Relaxed structures from a DFT study of interstitial O near the interface of amorphous Al2O3 on amorphous InGaZnO4

They can include metastable forms and reference structures, such as a clean host or a free molecule. Learned potentials proposed many of the starting structures, and made any amorphous part.

A periodic cell (Al52Ga20In20O159Zn20), relaxed in r2SCAN:
271
Lattice="11 0 0 0 11 0 0 0 25.6374" pbc="T T T"
O 7.592 9.483 0.222
O 0.292 9.915 0.245
Ga 8.314 3.754 0.32
In 2.584 3.946 0.498
Zn 6.961 0.252 0.692
Zn 3.564 0.535 0.678
O 5.72 7.188 0.666
Ga 5.704 5.3 1.087
O 8.981 5.331 1.103
In 3.588 7.51 1.088
O 1.401 7.718 1.14
In 9.425 9.088 1.06
O 5.856 3.225 1.183
In 10.962 6.141 1.178
O 3.849 5.384 1.317
O 3.089 2.197 1.639
O 9.095 2.663 1.615
Zn 10.998 2.886 1.645
O 3.356 9.805 1.59
O 0.414 0.964 1.745
Zn 1.479 9.644 1.849
O 0.942 4.465 2.181
O 5.828 0.281 2.35
O 9.646 7.541 2.54
O 8.799 10.6 2.463
Ga 5.807 2.112 2.583
O 6.399 5.549 2.875
Zn 8.452 5.812 2.963
Ga 10.372 0.3 3.094
O 4.302 7.689 3.096
Ga 2.844 2.02 3.436
Zn 8.858 2.873 3.516
O 0.402 9.723 3.496
In 4.281 9.87 3.488
O 1.052 6.707 3.703
O 7.17 2.079 3.828
O 4.596 2.674 3.894
Zn 4.987 4.688 3.981
Ga 1.338 4.862 3.975
Ga 10.738 7.975 3.977
O 2.908 0.349 4.138
In 7.382 10.916 4.138
O 9.35 4.549 4.265
Zn 2.874 7.109 4.278
In 6.036 7.315 4.305
O 1.627 2.993 4.364
O 10.104 1.463 4.492
O 6.034 9.38 4.459
O 3.201 5.177 4.568
O 7.928 6.89 5.017
Zn 1.608 10.191 5.03
O 2.956 8.827 5.126
Ga 5.695 2.414 5.519
O 6.161 4.22 5.538
O 8.768 10.058 5.485
Zn 0.112 2.948 5.667
O 10.653 8.115 5.775
O 6.566 0.882 5.943
O 0.841 4.897 5.892
In 8.269 4.978 5.971
O 5.039 6.812 6.121
In 2.778 4.041 6.39
In 9.758 0.544 6.498
O 4.12 2.324 6.597
In 8.667 8.237 6.615
Zn 0.277 6.518 6.736
O 0.82 10.75 6.714
In 3.864 8.281 6.941
O 9.699 2.627 7.03
Zn 2.71 0.924 7.107
O 1.472 2.523 7.183
O 4.115 10.388 7.303
Zn 5.63 5.381 7.372
O 9.402 6.279 7.393
O 1.732 7.664 7.599
In 6.323 10.812 7.67
O 7.408 4.42 7.799
O 7.009 8.8 7.792
Ga 0.793 9.276 7.855
O 3.972 4.505 8.044
O 8.406 0.405 8.145
In 8.058 2.542 8.523
O 10.079 9.011 8.537
Ga 4.375 2.702 8.574
O 6.045 1.879 8.656
In 0.224 3.032 8.809
Zn 8.524 5.485 9.024
O 3.289 1.153 9.115
O 4.161 8.319 9.051
Ga 3.84 10.212 9.213
O 5.879 6.107 9.253
O 1.909 9.75 9.325
O 10.917 1.091 9.53
Zn 2.209 7.604 9.577
O 9.419 3.789 9.656
In 6.276 8.139 9.657
O 5.666 10.388 9.793
O 1.652 3.904 10.019
Ga 9.943 7.863 10.042
In 9.316 10.918 9.996
Zn 1.615 0.495 10.124
O 8.275 7.043 10.181
Ga 4.621 5.285 10.295
O 4.482 3.42 10.389
O 0.445 6.907 10.358
Zn 6.089 1.242 10.561
O 8.04 1.499 10.59
O 3.148 6.41 10.76
Ga 2.833 3.016 11.21
O 9.736 9.313 11.221
In 1.154 5.334 11.615
O 2.138 1.402 11.697
In 9.182 2.835 11.735
O 3.336 9.355 11.793
Zn 7.441 6.218 11.911
O 5.87 8.485 11.924
O 5.386 5.916 11.98
Ga 4.2 7.514 11.95
O 5.161 1.241 12.217
O 10.949 3.677 12.285
O 8.112 4.519 12.385
Zn 4.926 10.337 12.396
O 2.788 4.245 12.558
O 10.097 1.096 12.802
Ga 9.715 8.794 12.998
Ga 0.915 1.27 13.053
O 8.242 7.603 13.141
Ga 2.264 9.109 13.31
Zn 4.316 4.922 13.421
O 3.235 7.362 13.493
O 0.465 8.307 13.46
Ga 5.871 2.076 13.656
O 7.723 2.206 13.721
O 0.512 5.648 13.668
Ga 6.715 8.462 13.74
O 1.554 10.756 13.89
O 5.846 3.884 14.02
Al 7.737 4.062 14.044
O 6.092 10.167 14.034
Al 0.071 3.996 14.076
O 8.788 9.937 14.116
O 0.996 2.507 14.365
Al 0.623 7.01 14.699
In 9.273 1.217 14.816
O 9.437 3.711 14.857
O 7.515 5.562 15.056
O 3.167 9.258 15.081
O 9.855 10.144 15.132
O 5.781 7.603 15.213
O 5.257 1.471 15.335
O 4.14 5.722 15.347
Al 3.662 7.531 15.319
Al 1.988 10.456 15.609
Al 6.136 10.95 15.616
O 1.995 6.798 15.74
O 3.08 3.424 15.849
Al 5.854 5.695 15.8
O 10.258 7.232 15.766
Al 1.432 2.526 16.106
O 0.675 4.284 16.09
Al 2.465 5.075 16.094
Al 8.656 6.508 16.083
O 7.742 0.419 16.168
O 2.274 0.992 16.334
Al 4.612 2.784 16.407
O 8.231 8.259 16.396
O 0.688 9.564 16.45
Al 9.964 8.916 16.475
O 10.585 1.901 16.553
Al 9.856 3.595 16.702
O 5.77 4.113 16.767
O 5.576 9.759 16.783
Al 6.553 8.23 16.914
O 8.956 5.15 17.214
O 8.103 2.824 17.279
O 3.976 7.689 17.308
O 6.682 6.394 17.362
Al 7.298 4.34 17.625
Al 7.884 1.156 17.76
O 2.873 10.229 17.814
O 4.348 1.969 17.939
O 2.537 5.232 17.868
Al 4.291 9.313 17.889
O 1.586 2.594 18.081
Al 1.194 9.608 18.131
Al 2.705 1.093 18.162
Al 2.777 6.885 18.364
O 10.168 9.075 18.427
O 10.354 3.529 18.529
Al 10.9 1.786 18.596
O 1.42 7.964 18.649
O 6.5 0.526 18.669
O 9.329 0.79 18.717
Al 1.178 4.312 18.659
O 6.742 8.507 18.713
O 0.881 0.199 18.841
O 0.142 5.761 18.899
Al 7.221 6.796 19.149
Al 9.476 5.058 19.22
O 7.486 4.763 19.338
O 8.965 6.858 19.334
Al 10.726 7.435 19.287
Al 5.156 1.533 19.489
Al 9.505 10.291 19.617
O 4.596 9.35 19.683
Al 6.412 9.975 19.815
O 3.38 0.938 19.919
O 3.502 6.738 19.971
O 0.453 1.92 20.441
O 1.895 4.252 20.361
O 5.984 6.404 20.372
O 6.027 2.817 20.468
O 8.034 10.153 20.509
Al 0.985 0.213 20.715
Al 6.184 4.637 20.8
Al 4.877 7.772 20.78
O 2.099 9.78 20.848
O 5.607 0.366 20.904
O 9.784 4.731 20.952
O 0.117 7.498 21.016
Al 3.787 10.503 20.956
Al 2.973 5.477 21.077
O 10.478 10.331 21.05
Al 1.303 3 21.479
O 6.235 8.783 21.496
O 4.401 4.573 21.648
Al 6.626 1.673 21.832
Al 0.071 5.795 21.823
Al 1.69 8.186 21.78
O 3.628 8.247 22.029
Al 7.626 9.623 22.15
O 1.838 6.289 22.161
O 8.292 2.346 22.26
O 7.213 4.859 22.317
Al 8.899 4.2 22.404
O 1.005 0.474 22.529
O 2.698 2.461 22.51
O 0.44 3.975 22.643
O 3.886 10.943 22.769
Al 4.158 3.366 22.924
Al 10.628 10.236 22.862
O 7.024 0.109 23.026
O 9.092 9.079 22.999
O 5.629 2.399 23.138
O 9.807 5.944 23.106
Al 2.477 0.855 23.31
O 0.795 8.868 23.281
O 5.047 6.446 23.611
Al 6.599 5.761 23.722
Al 4.162 7.913 23.654
Al 5.374 10.836 23.749
Al 9.296 7.465 23.777
Al 8.717 1.718 23.882
O 10.016 0.53 24.187
O 9.327 3.545 24.219
O 7.598 7.169 24.206
Al 0.113 3.938 24.341
O 5.373 9.131 24.266
O 4.074 3.478 24.691
O 2.843 8.044 24.779
O 2.158 0.531 24.969
Al 5.728 2.648 25.033
Al 1.061 8.398 25.022
O 6.707 4.608 25.108
O 5.213 0.814 25.237
O 7.518 1.955 25.192
O 1.008 5.153 25.221
O 10.285 7.667 25.238
Al 6.573 8.225 25.212
O 0.599 2.577 25.35
Al 0.453 0.744 25.509

A periodic cell (Al52Ga20In20O159Zn20), relaxed in r2SCAN:
271
Lattice="11 0 0 0 11 0 0 0 25.6374" pbc="T T T"
Ga 8.283 3.753 0.326
O 7.593 9.501 0.253
O 0.282 9.932 0.264
In 2.576 3.961 0.513
Zn 6.888 0.26 0.63
Zn 3.592 0.533 0.691
O 5.714 7.195 0.654
Ga 5.702 5.314 1.101
O 8.977 5.332 1.077
In 3.587 7.528 1.091
O 1.396 7.722 1.13
In 9.422 9.1 1.115
O 5.888 3.245 1.188
In 10.957 6.148 1.163
O 3.846 5.403 1.33
O 3.102 2.212 1.624
O 9.062 2.662 1.619
O 3.366 9.777 1.57
Zn 10.966 2.892 1.659
O 0.42 0.978 1.766
Zn 1.496 9.643 1.847
O 5.696 0.311 2.205
O 0.925 4.467 2.182
Ga 5.823 2.093 2.567
O 9.69 7.514 2.56
O 8.865 10.534 2.61
O 6.424 5.57 2.884
Zn 8.473 5.78 2.943
O 4.376 7.718 3.099
Ga 10.443 0.299 3.158
Ga 2.894 2.008 3.418
In 4.396 9.899 3.429
Zn 8.854 2.821 3.536
O 0.468 9.706 3.518
O 1.142 6.71 3.707
O 7.165 1.985 3.836
O 4.635 2.678 3.889
Zn 5.04 4.691 4.012
Ga 1.375 4.856 3.962
Ga 10.808 7.948 3.983
O 2.98 0.33 4.106
O 9.316 4.526 4.248
Zn 2.96 7.116 4.298
In 6.113 7.356 4.312
O 1.682 2.976 4.35
O 6.17 9.431 4.395
In 7.595 10.924 4.36
O 10.092 1.466 4.517
O 3.24 5.172 4.565
Zn 1.708 10.152 5.008
O 7.983 6.923 5.072
O 3.077 8.822 5.165
Ga 5.746 2.366 5.506
O 6.209 4.176 5.549
Zn 0.101 2.843 5.62
O 10.741 8.074 5.782
O 8.912 10.123 5.782
O 0.83 4.827 5.853
In 8.287 4.986 5.971
O 6.673 0.903 6.06
O 5.124 6.79 6.121
In 2.786 3.965 6.319
O 4.138 2.252 6.547
Zn 0.336 6.454 6.715
In 8.764 8.216 6.703
O 0.988 10.672 6.737
In 9.937 0.464 6.974
In 3.967 8.251 6.975
Zn 2.761 0.846 7.085
O 1.486 2.466 7.138
O 9.712 2.584 7.091
Zn 5.649 5.34 7.378
O 9.465 6.226 7.389
O 4.227 10.346 7.382
O 1.846 7.546 7.592
O 7.441 4.434 7.821
O 7.025 8.776 7.825
Ga 0.892 9.142 7.807
In 6.391 10.808 7.783
O 3.974 4.456 7.981
O 8.39 0.369 8.454
In 8.044 2.557 8.542
Ga 4.369 2.672 8.499
O 10.181 8.879 8.463
O 6.03 1.861 8.641
In 0.265 3.046 8.75
Zn 8.581 5.509 9.022
O 3.289 1.143 9.095
O 4.211 8.269 9.104
O 10.881 0.987 9.201
O 5.91 6.059 9.285
O 1.95 9.684 9.313
Ga 3.86 10.166 9.273
O 9.507 3.837 9.649
Zn 2.249 7.533 9.585
In 6.315 8.098 9.662
Zn 1.558 0.482 9.952
O 1.695 3.827 10.027
O 5.635 10.4 9.968
Ga 10.005 7.907 10.061
O 8.324 7.059 10.202
Ga 4.691 5.228 10.345
In 9.333 0.193 10.41
O 4.545 3.368 10.353
O 0.48 6.886 10.386
Zn 5.985 1.41 10.595
O 7.907 1.794 10.649
O 3.175 6.315 10.78
Ga 2.915 2.899 11.177
O 9.706 9.323 11.257
O 2.077 1.33 11.57
In 1.254 5.265 11.595
In 9.206 3.043 11.682
O 3.373 9.294 11.755
Zn 7.488 6.353 11.935
O 5.902 8.376 11.943
O 5.405 5.857 12.038
Ga 4.196 7.452 11.962
O 4.893 1.221 12.177
Zn 5.038 10.28 12.193
O 10.121 0.957 12.266
O 0.023 3.61 12.34
O 8.162 4.668 12.445
O 2.867 4.08 12.575
Ga 0.841 1.254 12.888
Ga 9.781 8.908 13.055
O 8.277 7.759 13.258
Ga 2.286 9.144 13.262
Zn 4.396 4.802 13.436
O 0.54 8.288 13.373
O 7.412 1.213 13.455
O 3.233 7.368 13.498
Ga 5.691 1.931 13.633
O 0.635 5.599 13.609
Ga 6.632 8.409 13.775
O 1.485 10.775 13.839
O 8.299 2.331 13.86
O 5.97 3.695 13.934
O 6.09 10.121 14.036
Al 0.037 4.016 14.124
Al 7.744 4.164 14.076
O 0.56 2.263 14.405
Al 0.682 6.992 14.587
O 9.518 9.939 14.562
In 9.523 0.985 14.942
O 9.41 4.073 14.929
O 7.36 5.627 15.058
O 3.069 9.257 15.074
O 4.109 5.681 15.296
Al 3.624 7.536 15.305
O 5.69 7.62 15.258
O 5.251 1.433 15.395
O 10.227 7.235 15.549
Al 1.907 10.467 15.585
Al 6.204 10.939 15.606
O 1.971 6.787 15.729
O 3.04 3.373 15.761
Al 5.763 5.768 15.903
O 0.704 4.258 15.959
Al 2.449 5.049 16.042
Al 8.675 6.462 15.96
Al 9.833 8.949 16.04
Al 1.354 2.521 16.095
O 7.842 0.333 16.22
O 2.18 1.004 16.306
O 8.195 8.21 16.335
Al 4.561 2.762 16.417
O 0.435 9.716 16.36
O 10.482 1.937 16.614
Al 9.717 3.627 16.723
O 5.693 4.128 16.774
O 5.552 9.777 16.783
Al 6.53 8.246 16.949
O 8.872 5.213 17.229
O 8.02 2.861 17.258
O 3.931 7.694 17.271
O 6.565 6.416 17.434
Al 7.217 4.385 17.655
O 2.725 10.197 17.712
Al 7.862 1.186 17.781
O 2.494 5.228 17.822
Al 4.19 9.344 17.825
O 4.248 1.967 17.94
O 1.518 2.63 18.053
Al 0.977 9.626 18.078
Al 2.597 1.073 18.156
Al 2.708 6.9 18.314
O 10.293 3.578 18.514
O 1.353 7.981 18.538
O 6.449 0.573 18.643
Al 10.849 1.838 18.648
O 10.175 9.136 18.565
Al 1.147 4.344 18.671
O 6.764 8.55 18.718
O 0.848 0.253 18.822
O 9.284 0.859 18.778
O 0.106 5.792 18.89
Al 9.438 5.102 19.246
Al 7.193 6.835 19.18
Al 10.685 7.484 19.288
O 7.453 4.781 19.363
O 8.93 6.881 19.377
Al 5.086 1.551 19.481
O 4.543 9.374 19.621
Al 9.461 10.341 19.665
Al 6.365 10.01 19.798
O 3.298 0.925 19.903
O 3.437 6.768 19.93
O 0.434 1.962 20.446
O 5.973 2.838 20.449
O 1.871 4.277 20.356
O 5.932 6.43 20.368
O 7.975 10.219 20.52
Al 0.966 0.241 20.72
Al 4.824 7.801 20.741
Al 6.14 4.661 20.807
O 2.047 9.784 20.842
O 5.542 0.39 20.878
Al 3.736 10.5 20.944
O 9.773 4.742 20.962
O 0.109 7.51 21.012
Al 2.943 5.515 21.066
O 10.434 10.414 21.09
Al 1.294 3.027 21.493
O 6.184 8.819 21.457
O 4.367 4.608 21.635
Al 6.59 1.694 21.819
Al 0.054 5.817 21.839
Al 1.655 8.209 21.786
O 3.603 8.272 22.011
Al 7.582 9.642 22.142
O 8.263 2.367 22.249
O 1.823 6.314 22.17
O 7.187 4.89 22.309
Al 8.867 4.223 22.406
O 1.001 0.512 22.532
O 2.692 2.489 22.513
O 0.439 4.007 22.653
O 3.85 10.949 22.752
Al 4.138 3.413 22.928
Al 10.603 10.278 22.881
O 6.971 0.13 22.998
O 9.053 9.106 22.993
O 5.614 2.457 23.116
O 9.783 5.976 23.108
Al 2.468 0.884 23.323
O 0.762 8.896 23.287
O 5.022 6.459 23.593
Al 4.145 7.929 23.641
Al 6.577 5.787 23.723
Al 5.336 10.843 23.721
Al 9.275 7.498 23.783
Al 8.712 1.75 23.872
O 10.001 0.552 24.191
O 9.313 3.562 24.206
O 7.577 7.195 24.203
Al 0.099 3.946 24.348
O 5.368 9.145 24.258
O 4.062 3.516 24.694
O 2.828 8.064 24.767
O 2.156 0.55 24.983
Al 5.717 2.684 25.015
Al 1.046 8.419 25.025
O 6.69 4.624 25.096
O 5.182 0.852 25.175
O 7.5 1.969 25.17
O 1.004 5.161 25.219
O 10.263 7.695 25.248
Al 6.568 8.251 25.221
O 0.573 2.587 25.362
Al 0.454 0.757 25.531

A periodic cell (Al52Ga20In20O159Zn20), relaxed in r2SCAN:
271
Lattice="11 0 0 0 11 0 0 0 25.6374" pbc="T T T"
O 7.579 9.495 0.227
O 0.286 9.93 0.245
Ga 8.296 3.772 0.326
In 2.569 3.958 0.499
Zn 6.949 0.267 0.672
Zn 3.553 0.548 0.683
O 5.709 7.196 0.655
Ga 5.69 5.311 1.086
O 8.967 5.342 1.115
In 3.581 7.523 1.065
O 1.395 7.731 1.13
In 9.418 9.098 1.052
O 5.851 3.238 1.182
In 10.952 6.156 1.185
O 3.836 5.4 1.308
O 3.089 2.211 1.64
O 9.086 2.669 1.605
Zn 10.987 2.9 1.644
O 3.357 9.812 1.582
O 0.418 0.981 1.745
Zn 1.48 9.651 1.841
O 0.935 4.471 2.182
O 5.833 0.284 2.344
O 9.65 7.555 2.537
O 8.813 10.607 2.457
Ga 5.812 2.116 2.574
O 6.39 5.55 2.872
Zn 8.451 5.823 2.979
Ga 10.386 0.302 3.091
O 4.302 7.695 3.077
Ga 2.849 2.017 3.433
Zn 8.863 2.874 3.508
O 0.416 9.729 3.497
In 4.289 9.87 3.477
O 1.05 6.708 3.693
O 7.178 2.08 3.814
O 4.601 2.67 3.889
Zn 4.995 4.68 3.988
Ga 1.339 4.864 3.972
Ga 10.746 7.985 3.97
O 2.913 0.344 4.132
In 7.391 10.907 4.108
Zn 2.875 7.109 4.247
O 9.368 4.541 4.264
In 6.031 7.307 4.293
O 1.641 2.995 4.366
O 6.043 9.37 4.445
O 10.117 1.462 4.489
O 3.208 5.181 4.555
O 7.937 6.869 4.978
Zn 1.622 10.182 5.037
O 2.964 8.815 5.118
Ga 5.705 2.397 5.507
O 6.177 4.201 5.536
O 8.775 10.046 5.463
Zn 0.118 2.95 5.66
O 10.665 8.113 5.77
O 6.568 0.853 5.901
O 0.852 4.896 5.89
In 8.274 4.966 5.963
O 5.066 6.799 6.125
In 2.79 4.022 6.367
In 9.779 0.527 6.478
O 4.128 2.298 6.576
In 8.676 8.214 6.572
Zn 0.291 6.518 6.734
O 0.835 10.73 6.726
In 3.863 8.257 6.929
O 9.713 2.613 7.018
Zn 2.727 0.911 7.108
O 1.486 2.509 7.173
O 4.129 10.365 7.291
Zn 5.643 5.372 7.39
O 9.41 6.279 7.374
O 1.739 7.659 7.607
In 6.354 10.764 7.61
O 7.428 4.425 7.799
O 7.035 8.754 7.758
Ga 0.815 9.275 7.894
O 3.986 4.486 8.008
O 8.425 0.384 8.116
In 8.089 2.537 8.494
Ga 4.407 2.698 8.544
O 6.076 1.859 8.576
O 10.114 9.023 8.611
In 0.251 3.02 8.804
Zn 8.562 5.49 9.018
O 4.182 8.289 9.036
O 3.334 1.139 9.117
Ga 3.876 10.188 9.2
O 5.913 6.073 9.289
O 1.952 9.736 9.348
O 10.964 1.072 9.502
O 9.445 3.785 9.64
Zn 2.252 7.573 9.578
In 6.303 8.108 9.631
O 5.725 10.325 9.732
O 1.695 3.868 10.012
In 9.365 10.896 9.955
Zn 1.653 0.485 10.131
Ga 9.987 7.873 10.123
O 8.32 7.035 10.21
Zn 6.155 1.176 10.428
O 4.539 3.403 10.364
Ga 4.689 5.262 10.379
O 0.485 6.891 10.365
O 8.088 1.485 10.55
O 3.198 6.396 10.779
Ga 2.893 2.973 11.183
O 9.746 9.346 11.279
In 1.22 5.301 11.598
O 2.163 1.385 11.707
In 9.183 2.83 11.724
O 3.426 9.367 11.833
Zn 7.525 6.235 11.936
O 5.928 8.42 11.919
O 5.224 1.159 12.048
Ga 4.227 7.495 11.983
O 5.423 5.891 12.054
O 10.927 3.702 12.262
O 8.057 4.482 12.392
Zn 5.09 10.274 12.385
O 2.863 4.207 12.521
O 10.121 1.076 12.766
Ga 0.942 1.272 13.066
Ga 9.807 8.919 13.075
O 8.353 7.673 13.198
Ga 2.319 9.157 13.331
Ga 5.92 2.066 13.436
O 0.572 8.291 13.381
Zn 4.333 4.88 13.487
O 3.264 7.379 13.52
O 7.749 2.15 13.735
O 0.644 5.6 13.65
Ga 6.737 8.348 13.743
O 1.544 10.771 13.944
O 5.838 3.774 14.045
O 6.378 10.103 14
Al 0.04 4.002 14.051
Al 7.71 4.036 14.071
O 0.995 2.54 14.348
Al 0.665 7.004 14.611
O 9.514 9.928 14.559
O 4.913 1.062 14.694
In 9.287 1.053 14.773
O 9.409 3.804 14.826
O 7.429 5.568 15.051
O 3.133 9.26 15.125
O 5.752 7.613 15.225
Al 3.642 7.533 15.335
O 4.115 5.717 15.357
O 10.214 7.236 15.565
Al 6.162 10.911 15.576
O 1.962 6.822 15.748
Al 1.975 10.472 15.69
O 3.024 3.456 15.88
Al 5.812 5.779 15.879
O 5.372 1.538 16.029
Al 8.647 6.497 16.021
Al 9.859 8.979 16.02
Al 1.372 2.539 16.106
O 0.62 4.292 16.105
Al 2.384 5.099 16.095
O 7.803 0.296 16.186
O 8.222 8.263 16.34
O 2.25 1.038 16.368
O 0.475 9.682 16.389
O 10.508 1.888 16.461
Al 4.483 2.973 16.674
Al 9.795 3.59 16.66
O 5.531 9.758 16.758
O 5.699 4.235 16.888
Al 6.563 8.283 16.937
O 8.027 2.82 17.203
O 8.912 5.166 17.184
O 3.953 7.681 17.302
O 6.673 6.476 17.385
Al 7.289 4.345 17.64
Al 7.829 1.158 17.741
O 2.728 10.186 17.726
Al 4.199 9.335 17.838
O 2.495 5.243 17.869
O 1.474 2.613 18.086
Al 0.974 9.599 18.11
Al 2.579 1.093 18.222
O 4.154 2.171 18.178
Al 2.734 6.903 18.355
O 10.256 3.53 18.508
O 1.364 7.958 18.58
O 10.19 9.117 18.609
O 6.407 0.583 18.652
O 9.269 0.829 18.733
Al 10.83 1.816 18.659
Al 1.125 4.333 18.655
O 6.778 8.577 18.718
O 0.844 0.239 18.838
O 0.091 5.764 18.903
Al 7.207 6.851 19.15
Al 9.435 5.063 19.243
O 7.477 4.748 19.347
Al 10.683 7.458 19.298
O 8.934 6.855 19.359
Al 5.069 1.55 19.568
O 4.552 9.354 19.635
Al 9.456 10.337 19.668
Al 6.362 10.024 19.805
O 3.269 0.848 19.971
O 3.463 6.759 19.966
O 5.957 6.414 20.34
O 1.86 4.272 20.36
O 0.417 1.945 20.464
O 5.997 2.823 20.506
O 7.971 10.242 20.533
Al 0.973 0.228 20.725
Al 4.854 7.782 20.746
Al 6.165 4.648 20.793
O 2.01 9.737 20.847
O 5.551 0.372 20.919
O 9.771 4.718 20.968
O 0.088 7.477 21.028
Al 3.714 10.409 20.993
Al 2.949 5.491 21.07
O 10.423 10.421 21.099
Al 1.291 3.018 21.488
O 6.209 8.793 21.469
O 4.38 4.594 21.641
Al 6.608 1.673 21.848
Al 0.06 5.789 21.835
Al 1.635 8.183 21.784
O 3.626 8.322 21.999
Al 7.588 9.641 22.149
O 1.839 6.313 22.173
O 8.27 2.362 22.275
O 7.187 4.882 22.313
Al 8.865 4.214 22.412
O 1.008 0.489 22.541
O 2.695 2.482 22.506
O 0.454 4.006 22.658
O 3.854 10.938 22.788
Al 4.148 3.391 22.924
Al 10.605 10.269 22.879
O 6.988 0.122 23.032
O 9.058 9.098 22.999
O 5.609 2.412 23.149
O 9.788 5.951 23.114
Al 2.471 0.884 23.318
O 0.755 8.877 23.285
O 5.023 6.474 23.583
Al 4.148 7.948 23.629
Al 6.573 5.784 23.718
Al 9.28 7.482 23.77
Al 5.346 10.853 23.755
Al 8.712 1.745 23.892
O 10.005 0.552 24.202
O 9.316 3.563 24.223
O 7.581 7.184 24.201
Al 0.099 3.964 24.348
O 5.363 9.146 24.264
O 4.059 3.501 24.692
O 2.828 8.067 24.757
O 2.15 0.56 24.977
Al 5.711 2.664 25.032
Al 1.044 8.41 25.017
O 6.69 4.627 25.103
O 5.197 0.831 25.243
O 7.503 1.971 25.192
O 0.994 5.177 25.229
O 10.267 7.68 25.238
Al 6.562 8.241 25.209
O 0.59 2.6 25.352
Al 0.448 0.763 25.513
